Relaxed structures: F-43m CuCl(110) on Ia-3 Ho2O3(110)

4 cells of CuCl(110) on 1 of Ho2O3(110), with [1-1-1] along [1-1-1]; the film is strained by −1.5% and −1.5% in the plane and +1.8% along its normal. The learned potential PET-MAD placed the film on the substrate, for up to three pairs of terminations. DFT then relaxed up to 6 Å on each side of the interface, with the rest of the substrate held and the rest of the film rigid, and the same atoms of each slab alone.

The interface (48 Cl, 48 Cu, 40 Ho and 60 O atoms), relaxed in r2SCAN+rVV10:
196
Lattice="9.0931 0 0 -3.031 8.573 0 0 0 53.76" pbc="T T F"
O 3.809 2.333 6.719
O 0.842 4.227 6.66
Ho 4.295 0.214 6.839
O 6.609 5.887 6.872
O 2.426 6.913 6.907
Ho 1.524 2.198 7.022
Ho 4.576 6.478 7.06
O -0.674 1.921 7.229
Ho -1.246 4.128 7.21
O 2.256 0.013 7.273
Ho 1.705 5.299 8.381
O 5.21 7.761 8.63
O 5.203 0.79 8.683
O 4.006 5.184 8.658
Ho -1.695 7.21 8.705
Ho 4.366 2.966 8.774
O 6.547 3.356 8.927
O -0.467 5.348 8.921
Ho 7.418 1.241 9.034
O 2.053 3.067 8.951
O -0.733 8.477 10.345
O 2.029 6.371 10.418
Ho 4.343 6.563 10.46
O -0.46 2.288 10.611
Ho -1.501 4.295 10.684
O 6.536 6.288 10.75
Ho 1.511 8.571 10.695
Ho 1.721 2.015 10.912
O 4.027 2.207 10.907
O 6.798 0.069 11.009
Ho -1.319 7.362 12.322
O 6.531 3.208 12.397
O 4.023 5.537 12.407
O -0.469 5.212 12.485
Ho 7.774 1.349 12.563
O 2.039 3.439 12.64
Ho 1.712 5.636 12.563
O 0.848 0.797 12.728
O 0.848 7.782 12.718
Ho 4.35 3.354 12.803
O 3.879 8.567 14.098
Ho 7.381 4.426 14.178
O -2.309 6.666 14.186
O 3.753 1.824 14.331
Ho 1.515 2.143 14.419
Ho 4.546 6.43 14.419
O -0.722 2.463 14.507
O 5.214 4.292 14.739
O 2.309 6.194 14.651
Ho 1.712 8.434 14.659
Ho 7.774 0.933 16.034
O 2.183 3.49 16.11
O -0.848 5.078 16.119
O 0.992 0.848 16.198
Ho 4.35 2.937 16.275
Ho -1.712 7.223 16.275
O 5.593 1.078 16.44
O 5.07 7.323 16.43
O 0.468 7.648 16.352
Ho 1.319 5.497 16.515
O 5.34 4.203 17.81
O 8.101 2.098 17.898
Ho 1.319 2.282 17.89
O 2.563 6.57 18.043
Ho 4.546 0 18.131
Ho -1.516 4.287 18.131
O 3.5 2.003 18.219
Ho 4.743 6.291 18.372
O -2.039 6.475 18.363
O 0.722 4.37 18.452
O 0.992 1.255 19.832
Ho 4.742 3.077 19.767
O 0.465 7.504 19.827
O 5.589 0.923 19.924
Ho 7.772 1.344 19.976
Ho 1.711 5.637 19.993
O 5.069 7.729 20.045
O 6.921 3.491 20.133
O 3.872 5.092 20.134
Ho -1.725 7.648 20.206
Ho 4.343 0.13 21.618
O 3.752 2.349 21.63
O 0.862 4.272 21.559
O 6.776 6.145 21.754
Ho 1.519 2.139 21.858
Ho 4.503 6.422 21.86
O 2.273 6.75 21.934
O 8.382 1.815 22.092
Ho -1.343 4.147 22.084
O -0.855 8.572 22.169
O 3.908 4.992 23.335
O 6.486 3.201 23.515
Ho 1.694 5.176 23.465
O 5.205 0.772 23.608
Ho -1.704 7.235 23.619
Ho 4.324 2.932 23.721
O 5.217 7.698 23.665
O 2.018 2.984 23.845
Ho 7.318 1.171 23.867
O -0.531 5.41 23.857
Cu 4.988 6.156 24.882
Cu 7.142 4.7 25.029
Cu 4.212 0.054 25.065
Cu 1.844 2.811 25.684
Cl 2.298 6.609 25.697
Cl 2.134 0.033 25.827
Cl -0.638 2.295 25.928
Cl 5.203 4.288 26.144
Cu -2.187 6.713 26.643
Cl 5.205 1.04 27.451
Cl 5.059 7.565 27.548
Cl -0.744 5.279 27.582
Cu 1.479 5.742 27.624
Cu 7.482 1.221 27.745
Cl 2.187 3.393 27.746
Cu 4.222 2.713 28.623
Cl -0.976 8.299 29.4
Cu 4.238 0.316 29.468
Cu 1.898 1.928 29.533
Cu -1.438 4.26 29.473
Cu 4.465 6.542 29.464
Cl -0.683 2.108 29.611
Cl 5.325 4.384 29.648
Cl 2.164 6.573 29.615
Cl 5.215 1.03 31.446
Cu 7.518 1.074 31.447
Cl 2.183 3.174 31.446
Cu 4.487 3.217 31.447
Cl -0.847 5.317 31.446
Cu 1.456 5.36 31.447
Cu -1.575 7.503 31.447
Cl 5.215 7.46 31.446
Cu 4.487 0.002 33.365
Cu 1.456 2.145 33.365
Cl 8.246 2.102 33.364
Cl 5.215 4.245 33.364
Cu 7.518 4.288 33.365
Cl 2.183 6.389 33.364
Cu 4.487 6.432 33.365
Cl -0.847 8.532 33.364
Cl 5.215 1.03 35.283
Cu 7.518 1.074 35.284
Cl 2.183 3.174 35.283
Cu 4.487 3.217 35.284
Cl -0.847 5.317 35.283
Cu 1.456 5.36 35.284
Cu -1.575 7.503 35.284
Cl 5.215 7.46 35.283
Cu 4.487 0.002 37.202
Cu 1.456 2.145 37.202
Cl 8.246 2.102 37.202
Cl 5.215 4.245 37.202
Cu 7.518 4.288 37.202
Cl 2.183 6.389 37.202
Cu 4.487 6.432 37.202
Cl -0.847 8.532 37.202
Cl 5.215 1.03 39.12
Cu 7.518 1.074 39.121
Cl 2.183 3.174 39.12
Cu 4.487 3.217 39.121
Cl -0.847 5.317 39.12
Cu 1.456 5.36 39.121
Cu -1.575 7.503 39.121
Cl 5.215 7.46 39.12
Cu 4.487 0.002 41.04
Cu 1.456 2.145 41.04
Cl 8.246 2.102 41.039
Cl 5.215 4.245 41.039
Cu 7.518 4.288 41.04
Cl 2.183 6.389 41.039
Cu 4.487 6.432 41.04
Cl -0.847 8.532 41.039
Cl 5.341 1.214 42.759
Cl 2.31 3.357 42.759
Cl -0.72 5.5 42.759
Cl 5.341 7.643 42.759
Cu 7.579 1.16 43.34
Cu 4.548 3.303 43.34
Cu 1.517 5.446 43.34
Cu -1.514 7.59 43.34
Cl 2.477 0.401 44.806
Cl -0.554 2.544 44.806
Cl 5.508 4.687 44.806
Cl 2.477 6.831 44.806
Cu 4.956 0.705 44.915
Cu 1.925 2.848 44.915
Cu -1.106 4.991 44.915
Cu 4.956 7.134 44.915
Cu 7.391 0.919 45.902
Cu 4.36 3.062 45.902
Cu 1.329 5.205 45.902
Cu -1.702 7.348 45.902
Cl 5.426 1.355 46.985
Cl 2.395 3.498 46.985
Cl -0.636 5.642 46.985
Cl 5.426 7.785 46.985

The strained slab of F-43m CuCl(110) alone (48 Cl and 48 Cu atoms), relaxed in r2SCAN+rVV10:
96
Lattice="9.0931 0 0 -3.031 8.573 0 0 0 34.56" pbc="T T F"
Cl 2.39 0.251 6.535
Cl -0.641 2.397 6.535
Cl 5.42 4.536 6.535
Cl 2.39 6.68 6.535
Cu 1.329 1.967 7.625
Cu 7.389 4.112 7.627
Cu 4.36 6.252 7.627
Cu 1.33 8.395 7.627
Cu 8.004 1.772 8.616
Cu 4.974 3.914 8.617
Cu 1.944 6.055 8.617
Cu -1.088 8.204 8.617
Cl 5.507 1.444 8.708
Cl 2.475 3.588 8.709
Cl -0.555 5.732 8.709
Cl 5.506 7.875 8.708
Cu 4.555 0.06 10.196
Cu 1.522 2.202 10.194
Cu -1.507 4.348 10.196
Cu 4.556 6.49 10.195
Cl 2.301 0.095 10.774
Cl -0.731 2.238 10.773
Cl 5.331 4.381 10.774
Cl 2.301 6.524 10.773
Cl 5.2 0.983 12.486
Cu 7.504 1.026 12.486
Cl 2.169 3.126 12.486
Cu 4.473 3.17 12.486
Cl -0.862 5.27 12.486
Cu 1.442 5.313 12.486
Cl 5.2 7.413 12.486
Cu -1.589 7.456 12.486
Cu 1.442 2.098 14.405
Cl 8.231 2.055 14.404
Cl 5.2 4.198 14.404
Cu 7.504 4.241 14.405
Cl 2.169 6.341 14.404
Cu 4.473 6.384 14.405
Cl -0.862 8.485 14.404
Cu 1.442 8.528 14.405
Cl 5.2 0.983 16.323
Cu 7.504 1.026 16.323
Cl 2.169 3.126 16.323
Cu 4.473 3.17 16.323
Cl -0.862 5.27 16.323
Cu 1.442 5.313 16.323
Cl 5.2 7.413 16.323
Cu -1.589 7.456 16.323
Cu 1.442 2.098 18.242
Cl 8.231 2.055 18.241
Cl 5.2 4.198 18.241
Cu 7.504 4.241 18.242
Cl 2.169 6.341 18.241
Cu 4.473 6.384 18.242
Cl -0.862 8.485 18.241
Cu 1.442 8.528 18.242
Cl 5.2 0.983 20.16
Cu 7.504 1.026 20.161
Cl 2.169 3.126 20.16
Cu 4.473 3.17 20.161
Cl -0.862 5.27 20.16
Cu 1.442 5.313 20.161
Cl 5.2 7.413 20.16
Cu -1.589 7.456 20.161
Cu 1.442 2.098 22.079
Cl 8.231 2.055 22.079
Cl 5.2 4.198 22.079
Cu 7.504 4.241 22.079
Cl 2.169 6.341 22.079
Cu 4.473 6.384 22.079
Cl -0.862 8.485 22.079
Cu 1.442 8.528 22.079
Cl 5.327 1.166 23.798
Cl 2.296 3.31 23.798
Cl -0.735 5.453 23.798
Cl 5.327 7.596 23.798
Cu 7.565 1.113 24.38
Cu 4.534 3.256 24.38
Cu 1.503 5.399 24.38
Cu -1.528 7.542 24.38
Cl 2.463 0.353 25.845
Cl -0.568 2.497 25.845
Cl 5.494 4.64 25.845
Cl 2.463 6.783 25.845
Cu 4.941 0.657 25.955
Cu 1.91 2.8 25.955
Cu -1.121 4.944 25.955
Cu 4.941 7.087 25.955
Cu 7.377 0.871 26.941
Cu 4.346 3.015 26.941
Cu 1.315 5.158 26.941
Cu -1.716 7.301 26.941
Cl 5.411 1.308 28.025
Cl 2.38 3.451 28.025
Cl -0.651 5.594 28.025
Cl 5.411 7.737 28.025

The interface (48 Cl, 48 Cu, 40 Ho and 60 O atoms), relaxed in r2SCAN+rVV10:
196
Lattice="9.0931 0 0 -3.031 8.573 0 0 0 53.76" pbc="T T F"
O 5.105 0.793 6.769
Ho 1.711 5.082 6.798
O 3.893 5.097 6.834
O 5.371 7.931 6.767
Ho 4.335 2.896 7.002
O -0.445 5.47 6.967
Ho -1.734 7.216 7.027
O 2.014 3.032 7.094
Ho 7.255 1.172 7.191
O 6.44 3.249 7.162
Ho 4.357 6.539 8.397
O -0.756 8.485 8.416
O 2.009 6.332 8.533
O -0.491 2.248 8.695
Ho -1.49 4.251 8.662
Ho 1.489 8.553 8.728
O 6.551 6.285 8.807
Ho 1.673 2.008 9.018
O 3.996 2.173 9.043
O 6.746 0.083 9.059
Ho -1.327 7.343 10.43
O 6.543 3.222 10.482
O 4.045 5.572 10.458
Ho 7.751 1.348 10.643
O -0.474 5.216 10.563
O 2.035 3.442 10.736
Ho 1.716 5.638 10.662
O 0.839 0.787 10.821
O 0.832 7.784 10.803
Ho 4.363 3.365 10.884
O 3.879 8.567 12.208
Ho 7.381 4.426 12.288
O -2.309 6.666 12.296
O 3.753 1.824 12.44
Ho 1.515 2.143 12.529
Ho 4.546 6.43 12.529
O -0.722 2.463 12.617
O 5.214 4.292 12.849
O 2.309 6.194 12.761
Ho 1.712 8.434 12.769
Ho 7.774 0.933 14.144
O 2.183 3.49 14.219
O -0.848 5.078 14.229
O 0.992 0.848 14.308
Ho 4.35 2.937 14.385
Ho -1.712 7.223 14.385
O 5.07 7.323 14.54
O 0.468 7.648 14.462
O 5.593 1.078 14.55
Ho 1.319 5.497 14.625
O 5.34 4.203 15.92
O 8.101 2.098 16.008
Ho 1.319 2.282 16
Ho 4.546 0 16.241
Ho -1.516 4.287 16.241
O 2.563 6.57 16.153
O 3.5 2.003 16.329
Ho 4.743 6.291 16.481
O -2.039 6.475 16.473
O 0.722 4.37 16.561
O 0.992 1.25 17.942
Ho 4.743 3.076 17.856
O 0.468 7.495 17.932
O 5.593 0.925 18.02
Ho 7.774 1.349 18.097
Ho 1.712 5.636 18.097
O 5.07 7.725 18.174
O 6.91 3.495 18.252
O 3.879 5.083 18.262
Ho -1.712 7.64 18.338
Ho 4.343 0.141 19.712
O 3.762 2.376 19.73
O 0.848 4.281 19.65
O 6.782 6.108 19.88
Ho 4.548 6.436 19.945
Ho 1.516 2.13 19.97
O 2.308 6.75 20.05
O 8.354 1.903 20.185
Ho -1.303 4.146 20.185
O -0.861 8.56 20.236
Ho 1.735 5.226 21.595
O 5.222 0.811 21.668
O 4.039 5.153 21.725
O 5.2 7.76 21.695
Ho 4.357 2.952 21.822
Ho -1.71 7.227 21.845
O 6.547 3.398 21.947
O 2.115 3.059 21.951
O -0.459 5.377 21.991
Ho 7.433 1.233 22.115
O 2.35 0.08 23.083
O -0.299 2.45 23.297
O 2.081 6.413 23.437
Ho 4.35 6.591 23.393
Ho -1.45 4.251 23.573
Ho 1.482 8.557 23.573
Ho 1.737 1.937 23.808
O 6.502 6.178 23.757
O 3.991 2.187 23.893
O 6.748 0.076 23.951
Cu -2.302 6.636 25.548
Cu 2.109 6.266 25.561
Cu 4.15 2.324 25.731
Cl 6.649 2.928 25.745
Cl 3.94 4.95 25.683
Cu 6.904 0.187 25.792
Cl 0.471 0.698 25.867
Cl 0.241 7.475 25.915
Cl 0.755 4.145 27.031
Cu 1.743 1.984 27.177
Cu -1.549 4.431 27.15
Cu 4.028 6.577 27.273
Cu 1.856 8.117 27.344
Cl 6.58 6.385 27.731
Cl 3.897 1.948 27.844
Cl 6.952 0.169 27.996
Cu 1.768 5.656 28.338
Cl 6.971 3.372 29.343
Cl 0.922 1.153 29.383
Cl 3.756 5.374 29.454
Cl 0.799 7.403 29.494
Cu -1.486 7.538 29.453
Cu 4.731 3.324 29.591
Cu 8.086 1.726 30.446
Cl 6.888 0.02 31.362
Cu 1.553 2.12 31.363
Cl 3.857 2.163 31.362
Cu -1.478 4.264 31.363
Cl 0.826 4.307 31.362
Cl -2.205 6.45 31.362
Cu 4.584 6.407 31.363
Cu 1.553 8.55 31.363
Cu 7.615 1.049 33.282
Cl 0.826 1.092 33.281
Cu 4.584 3.192 33.282
Cl 6.888 3.235 33.281
Cu 1.553 5.335 33.282
Cl 3.857 5.378 33.281
Cu -1.478 7.478 33.282
Cl 0.826 7.521 33.281
Cl 6.888 0.02 35.2
Cu 1.553 2.12 35.2
Cl 3.857 2.163 35.2
Cu -1.478 4.264 35.2
Cl 0.826 4.307 35.2
Cl -2.205 6.45 35.2
Cu 4.584 6.407 35.2
Cu 1.553 8.55 35.2
Cu 7.615 1.049 37.119
Cl 0.826 1.092 37.118
Cu 4.584 3.192 37.119
Cl 6.888 3.235 37.118
Cu 1.553 5.335 37.119
Cl 3.857 5.378 37.118
Cu -1.478 7.478 37.119
Cl 0.826 7.521 37.118
Cl 6.888 0.02 39.037
Cu 1.553 2.12 39.037
Cl 3.857 2.163 39.037
Cu -1.478 4.264 39.037
Cl 0.826 4.307 39.037
Cl -2.205 6.45 39.037
Cu 4.584 6.407 39.037
Cu 1.553 8.55 39.037
Cu 7.615 1.049 40.956
Cl 0.826 1.092 40.955
Cu 4.584 3.192 40.956
Cl 6.888 3.235 40.955
Cu 1.553 5.335 40.956
Cl 3.857 5.378 40.955
Cu -1.478 7.478 40.956
Cl 0.826 7.521 40.955
Cl 3.726 1.983 42.675
Cl 0.696 4.126 42.675
Cl 6.758 6.269 42.675
Cl 3.727 8.412 42.675
Cu 1.492 2.034 43.257
Cu 7.554 4.177 43.257
Cu 4.523 6.321 43.257
Cu 1.492 8.464 43.257
Cl 0.507 0.667 44.722
Cl 6.569 2.811 44.722
Cl 3.538 4.954 44.722
Cl 0.507 7.097 44.722
Cu 7.109 0.373 44.832
Cu 4.078 2.516 44.832
Cu 1.047 4.659 44.832
Cu -1.984 6.803 44.832
Cu 4.688 0.149 45.818
Cu 1.657 2.292 45.818
Cu -1.374 4.435 45.818
Cu 4.688 6.578 45.818
Cl 3.621 1.856 46.902
Cl 0.59 3.999 46.902
Cl 6.652 6.143 46.902
Cl 3.621 8.286 46.902
